Relaxed point defects in CaNaSb (P-62m)

Each is one defect in a periodic cell, named by the atoms that it adds and removes. Nearby atoms may have rearranged, and its site needn't be the most stable one. Unless it was free, the lattice is the bulk crystal's, which may come from another functional.

Ca in place of one Sb atom (Ca19Na18Sb17, charge +2, atomic moments summing to 0.2 μB), relaxed in r2SCAN+rVV10:
54
Lattice="3.9814 -6.896 9.3449 -7.9628 0 9.3449 -3.9814 -6.896 -9.3449" pbc="T T T"
Ca -3.988 -6.862 -7.174
Sb -3.991 -6.881 -2.504
Ca -2.337 -9.744 -2.405
Ca -7.25 -6.913 -2.41
Ca -2.335 -4.072 -2.408
Na -1.118 -11.861 -0.136
Na -4.941 -8.559 -0.065
Na -9.733 -6.926 -0.148
Na -2.062 -6.898 -0.067
Na -4.946 -5.223 -0.055
Na -1.082 -1.928 -0.144
Ca -2.303 -9.8 2.329
Ca -7.281 -6.917 2.321
Sb -3.986 -6.888 2.277
Ca -2.314 -4.049 2.321
Ca -6.277 -2.913 2.349
Ca -6.28 -10.882 2.356
Ca 0.619 -6.898 2.355
Na -4.942 -8.557 4.635
Na -2.062 -6.895 4.634
Na -4.946 -5.225 4.623
Na -1.074 -11.93 4.74
Sb -4.044 -11.486 4.714
Sb -7.929 -9.239 4.687
Sb 0.026 -9.136 4.715
Na -9.823 -6.93 4.739
Sb -7.954 -4.57 4.658
Sb 0.022 -4.648 4.688
Sb -4.008 -2.293 4.657
Na -1.031 -1.852 4.735
Ca -2.35 -9.717 6.99
Ca -7.242 -6.917 6.999
Sb -3.991 -6.877 6.962
Ca -2.333 -4.079 6.999
Ca -6.275 -10.869 7.075
Ca 0.607 -6.898 7.074
Ca -6.258 -2.949 7.074
Sb -7.938 -9.13 9.339
Na -4.915 -8.509 9.307
Na -2.116 -6.894 9.308
Na -4.915 -5.278 9.311
Sb -7.941 -4.666 9.327
Sb -0.07 -4.585 9.34
Sb -3.934 -2.351 9.329
Sb -3.962 -11.454 9.377
Sb -0.045 -9.192 9.376
Ca -6.113 -10.51 11.706
Ca 0.226 -6.861 11.705
Ca -6.09 -3.245 11.703
Sb -3.989 -6.886 11.752
Na -4.918 -8.517 14.18
Na -2.108 -6.897 14.18
Na -4.922 -5.267 14.178
Sb -3.99 -6.883 16.605

Ca in place of one Sb atom (Ca19Na18Sb17, charge +4, atomic moments summing to 0.2 μB), loosely relaxed in r2SCAN+rVV10:
54
Lattice="3.9814 -6.896 9.3449 -7.9628 0 9.3449 -3.9814 -6.896 -9.3449" pbc="T T T"
Sb -3.873 -6.982 -6.984
Na -5.029 -8.532 -4.743
Na -4.944 -5.234 -4.748
Na -1.984 -6.963 -4.518
Ca -2.849 -9.76 -2.537
Ca -7.287 -6.972 -2.354
Sb -4.128 -6.822 -2.351
Ca -2.342 -4.016 -2.404
Na -0.993 -12.419 0.002
Sb -3.779 -11.368 0.003
Na -5.001 -8.536 0.005
Na -10.015 -6.959 -0.001
Na -2.335 -6.691 0.013
Na -5.097 -5.169 0.004
Sb -0.006 -4.83 -0.011
Na -0.95 -1.812 -0.011
Sb -7.961 -9.195 0.12
Ca -6.199 -10.95 2.261
Ca -7.332 -6.807 2.274
Ca -2.389 -4.049 2.331
Ca -6.282 -2.816 2.326
Sb -4.133 -6.937 2.386
Ca -2.483 -9.74 2.541
Ca 0.789 -6.775 2.529
Sb 0.007 -9.192 4.539
Sb -3.968 -11.563 4.617
Na -2.056 -6.893 4.607
Na -4.866 -5.161 4.622
Sb -7.921 -4.552 4.621
Sb -0.06 -4.578 4.595
Sb -3.974 -2.295 4.65
Na -5.037 -8.595 4.835
Sb -7.96 -9.183 5.72
Ca -6.058 -11.393 6.825
Ca -6.992 -6.438 6.808
Ca -2.278 -9.765 6.945
Ca 0.671 -6.937 6.937
Sb -3.841 -6.806 7.008
Ca -2.382 -3.996 6.982
Ca -6.245 -2.842 6.978
Ca -7.99 -9.148 8.858
Sb -4.174 -11.406 9.339
Sb 0.008 -9.197 9.302
Na -4.65 -8.457 9.34
Na -1.916 -6.795 9.338
Na -4.893 -5.193 9.344
Ca -6.386 -2.954 11.594
Ca 0.729 -6.951 11.673
Sb -3.944 -6.761 11.681
Ca -6.238 -11.077 11.866
Na -4.934 -8.558 13.939
Na -2.037 -6.987 13.938
Na -4.91 -5.119 14.149
Sb -3.973 -7.036 16.326

Ca in place of one Sb atom (Ca19Na18Sb17, charge -2, atomic moments summing to 0.2 μB), relaxed in r2SCAN+rVV10:
54
Lattice="3.9814 -6.896 9.3449 -7.9628 0 9.3449 -3.9814 -6.896 -9.3449" pbc="T T T"
Sb -3.972 -7.027 -6.978
Na -4.997 -8.569 -4.66
Na -2.053 -6.919 -4.597
Ca -2.396 -9.733 -2.547
Sb -4.139 -6.774 -2.366
Ca -7.335 -6.883 -2.331
Ca -2.307 -4.018 -2.329
Na -0.983 -12.28 0.004
Sb -3.875 -11.402 0.004
Ca -0.038 -9.255 -0.002
Na -4.921 -8.528 -0.022
Na -10.042 -6.902 -0.007
Na -2.167 -6.783 -0.017
Na -5.032 -5.18 0.015
Sb -0.004 -4.616 -0.01
Sb -3.977 -2.289 0.043
Na -0.965 -1.733 0.004
Ca -6.274 -10.879 2.322
Ca -7.34 -6.906 2.322
Ca -2.292 -4.04 2.32
Ca -6.304 -2.892 2.334
Ca 0.779 -6.885 2.383
Sb -4.116 -6.816 2.357
Ca -2.398 -9.692 2.529
Na -0.997 -12.092 4.586
Sb -7.96 -9.187 4.554
Na -2.008 -6.881 4.583
Sb 0.002 -4.599 4.644
Sb -3.995 -11.493 4.664
Na -4.962 -8.531 4.749
Na -4.924 -5.185 4.701
Sb -7.95 -4.62 4.695
Sb -3.979 -2.294 4.669
Sb 0.005 -9.194 4.795
Ca -6.309 -11.021 6.834
Ca -7.168 -6.912 6.945
Ca -2.313 -9.791 7.025
Ca 0.657 -6.9 7
Sb -3.795 -6.805 6.989
Ca -2.281 -3.997 7.007
Ca -6.306 -2.911 7.017
Na -4.853 -8.518 9.321
Na -4.981 -5.286 9.331
Sb -3.975 -2.312 9.306
Sb -4.066 -11.485 9.359
Na -1.96 -6.827 9.352
Ca 0.675 -6.893 11.684
Sb -3.85 -6.823 11.684
Ca -6.292 -2.912 11.651
Ca -6.301 -11.032 11.866
Na -4.949 -8.592 13.943
Na -2.026 -6.929 14.02
Na -4.919 -5.217 14.047
Sb -3.996 -7.029 16.322

Ca in place of one Na atom (Ca37Na35Sb36, charge +1), relaxed in r2SCAN+rVV10:
108
Lattice="-15.9256 0 0 -7.9628 13.792 0 -3.9814 6.896 -14.0173" pbc="T T T"
Na -12.911 8.568 -14.015
Na -5.024 8.611 -14.012
Sb -15.932 9.19 -14.016
Sb -7.989 9.205 -14.014
Sb -19.914 11.492 -14.015
Sb -11.96 11.49 -14.015
Na -16.897 12.115 -14.014
Na -8.94 12.123 -14.015
Na -21.959 13.794 -14.015
Na -13.993 13.785 -14.014
Na -16.903 15.457 -14.016
Na -8.934 15.465 -14.014
Sb -19.922 16.098 -14.016
Sb -11.945 16.095 -14.015
Sb -23.902 18.401 -14.016
Sb -15.952 18.381 -14.015
Na -20.877 19.014 -14.015
Na -12.98 18.975 -14.013
Na -17.981 20.683 -14.015
Sb -11.945 6.895 -11.671
Ca -7.341 6.899 -11.676
Sb -3.985 6.899 -11.691
Ca -10.3 9.773 -11.674
Ca -14.26 10.935 -11.66
Ca -6.326 10.937 -11.672
Ca -19.245 13.803 -11.675
Sb -15.935 13.777 -11.675
Ca -11.282 13.787 -11.671
Sb -7.971 13.808 -11.673
Ca -14.293 16.645 -11.673
Ca -22.222 16.651 -11.659
Ca -18.258 17.811 -11.675
Ca -15.199 6.902 -11.597
Ca -18.254 9.848 -11.63
Ca -10.287 17.739 -11.63
Na -17.962 6.895 -9.353
Sb -15.931 18.387 -9.353
Na -12.901 5.208 -9.323
Na -4.958 5.215 -9.348
Na -10.008 6.895 -9.335
Na -12.903 8.579 -9.331
Na -4.958 8.573 -9.345
Sb -15.922 9.21 -9.343
Sb -7.965 9.201 -9.349
Sb -19.921 11.497 -9.337
Sb -11.948 11.497 -9.337
Na -16.9 12.129 -9.322
Na -8.936 12.117 -9.332
Na -21.956 13.791 -9.328
Na -13.992 13.788 -9.333
Na -16.896 15.465 -9.337
Na -8.929 15.457 -9.321
Sb -19.907 16.088 -9.336
Sb -11.95 16.09 -9.338
Sb -23.886 18.379 -9.341
Ca -10.284 4.029 -7.012
Ca -2.332 4.025 -7.009
Ca -15.256 6.904 -7.011
Sb -11.945 6.903 -7.009
Ca -7.295 6.895 -7.019
Sb -3.978 6.892 -7.027
Ca -18.255 9.763 -7.014
Ca -10.295 9.767 -7.006
Ca -14.266 10.925 -7.001
Ca -6.311 10.92 -7.005
Ca -19.237 13.799 -7.002
Sb -15.927 13.799 -7.004
Ca -11.278 13.791 -6.995
Sb -7.96 13.787 -6.99
Ca -22.236 16.659 -7
Ca -14.276 16.663 -7.007
Sb -11.941 2.313 -4.671
Sb -3.983 2.304 -4.664
Sb -15.94 4.601 -4.677
Sb -7.967 4.602 -4.676
Na -12.917 5.23 -4.692
Na -4.954 5.221 -4.684
Na -17.974 6.895 -4.687
Na -10.011 6.893 -4.681
Na -12.915 8.569 -4.673
Na -4.947 8.561 -4.695
Sb -15.925 9.193 -4.676
Sb -7.967 9.193 -4.675
Sb -19.905 11.483 -4.671
Sb -11.95 11.491 -4.66
Na -16.883 12.104 -4.691
Na -8.939 12.111 -4.671
Na -21.944 13.791 -4.666
Na -13.989 13.791 -4.678
Na -16.884 15.476 -4.681
Na -8.939 15.47 -4.674
Ca -14.274 2.952 -2.383
Ca -10.278 4.038 -2.352
Ca -18.241 9.755 -2.354
Ca -6.306 10.843 -2.384
Ca -19.181 13.798 -2.415
Ca -6.318 2.878 -2.339
Ca -2.345 4.04 -2.339
Ca -15.264 6.906 -2.339
Sb -11.953 6.879 -2.338
Ca -7.299 6.891 -2.342
Sb -3.99 6.912 -2.342
Ca -10.31 9.75 -2.34
Ca -14.276 10.915 -2.338
Sb -15.926 13.791 -2.342
Ca -11.32 13.795 -2.336
Sb -7.969 13.796 -2.325
Ca -13.989 0.004 -0.001

Na in place of one Ca atom (Ca35Na37Sb36, charge -1), relaxed in r2SCAN+rVV10:
108
Lattice="-15.9256 0 0 -7.9628 13.792 0 -3.9814 6.896 -14.0173" pbc="T T T"
Na -17.892 6.892 -13.961
Na -12.943 8.54 -13.955
Sb -19.903 11.505 -14.014
Na -13.984 13.783 -14.016
Sb -19.894 16.104 -14.016
Na -20.894 19.036 -13.962
Na -15.193 6.894 -11.683
Sb -11.77 6.89 -11.685
Ca -7.31 6.894 -11.684
Sb -3.989 6.896 -11.683
Ca -10.268 9.747 -11.685
Ca -18.21 9.752 -11.683
Ca -22.206 10.915 -11.684
Ca -14.288 10.903 -11.683
Sb -23.881 13.786 -11.684
Ca -19.233 13.805 -11.685
Sb -15.923 13.8 -11.685
Ca -11.266 13.778 -11.684
Ca -22.249 16.681 -11.684
Ca -14.246 16.663 -11.684
Ca -26.167 17.83 -11.682
Ca -18.224 17.824 -11.684
Na -12.93 5.244 -9.405
Na -4.908 5.214 -9.352
Na -17.894 6.897 -9.399
Na -12.941 8.533 -9.413
Na -20.84 8.573 -9.35
Sb -19.904 11.505 -9.353
Sb -11.938 11.474 -9.351
Na -8.927 12.11 -9.354
Na -21.945 13.799 -9.351
Na -13.982 13.783 -9.357
Sb -19.894 16.104 -9.354
Na -9.971 6.889 -9.311
Sb -7.932 9.199 -9.334
Sb -15.926 9.25 -9.298
Na -16.892 12.134 -9.336
Na -16.886 15.47 -9.347
Na -8.928 15.453 -9.336
Sb -11.932 16.076 -9.348
Sb -23.891 18.337 -9.299
Sb -15.896 18.379 -9.332
Ca -18.224 4.018 -7.014
Ca -10.285 4.022 -7.02
Sb -19.869 6.893 -7.023
Ca -15.257 6.9 -7.026
Sb -11.953 6.897 -7.024
Ca -7.254 6.892 -7.012
Ca -18.233 9.771 -7.018
Ca -10.287 9.764 -7.021
Ca -22.213 10.921 -7.015
Ca -14.264 10.915 -7.017
Ca -19.234 13.802 -7.016
Sb -15.911 13.805 -7.007
Ca -11.272 13.779 -7.01
Sb -7.959 13.775 -7.009
Ca -22.229 16.667 -7.02
Ca -14.252 16.655 -7.012
Sb -15.918 4.599 -4.659
Sb -7.95 4.592 -4.679
Na -12.906 5.219 -4.68
Na -4.929 5.213 -4.688
Na -17.961 6.898 -4.672
Na -10.002 6.889 -4.686
Na -20.861 8.57 -4.681
Na -12.909 8.571 -4.681
Sb -15.913 9.198 -4.66
Sb -7.947 9.186 -4.679
Sb -19.899 11.495 -4.691
Sb -11.931 11.489 -4.671
Na -16.887 12.115 -4.675
Na -8.909 12.109 -4.664
Na -21.942 13.795 -4.683
Na -13.984 13.787 -4.662
Na -24.842 15.465 -4.669
Na -16.89 15.467 -4.672
Sb -19.894 16.094 -4.691
Sb -11.928 16.082 -4.669
Ca -14.251 2.875 -2.331
Ca -6.305 2.867 -2.329
Ca -18.23 4.025 -2.334
Ca -10.282 4.019 -2.333
Ca -15.253 6.906 -2.335
Sb -11.932 6.909 -2.346
Ca -7.289 6.884 -2.339
Sb -3.975 6.879 -2.343
Ca -18.247 9.771 -2.331
Ca -10.271 9.759 -2.338
Ca -22.205 10.914 -2.333
Ca -14.266 10.918 -2.331
Sb -23.847 13.789 -2.328
Ca -19.241 13.796 -2.324
Sb -15.938 13.793 -2.326
Ca -11.233 13.788 -2.336
Sb -11.946 2.355 -0.051
Sb -19.909 11.439 -0.051
Na -16.855 1.676 0
Sb -3.95 2.302 -0.016
Sb -7.955 4.58 0
Na -12.911 5.239 -0.015
Na -4.944 5.214 0
Na -17.963 6.902 -0.001
Na -12.906 8.574 -0.005
Na -4.946 8.556 -0.014
Sb -7.95 9.179 -0.001
Sb -11.915 11.483 -0.017
Na -8.889 12.11 0.001
Na -13.955 13.783 -0.04
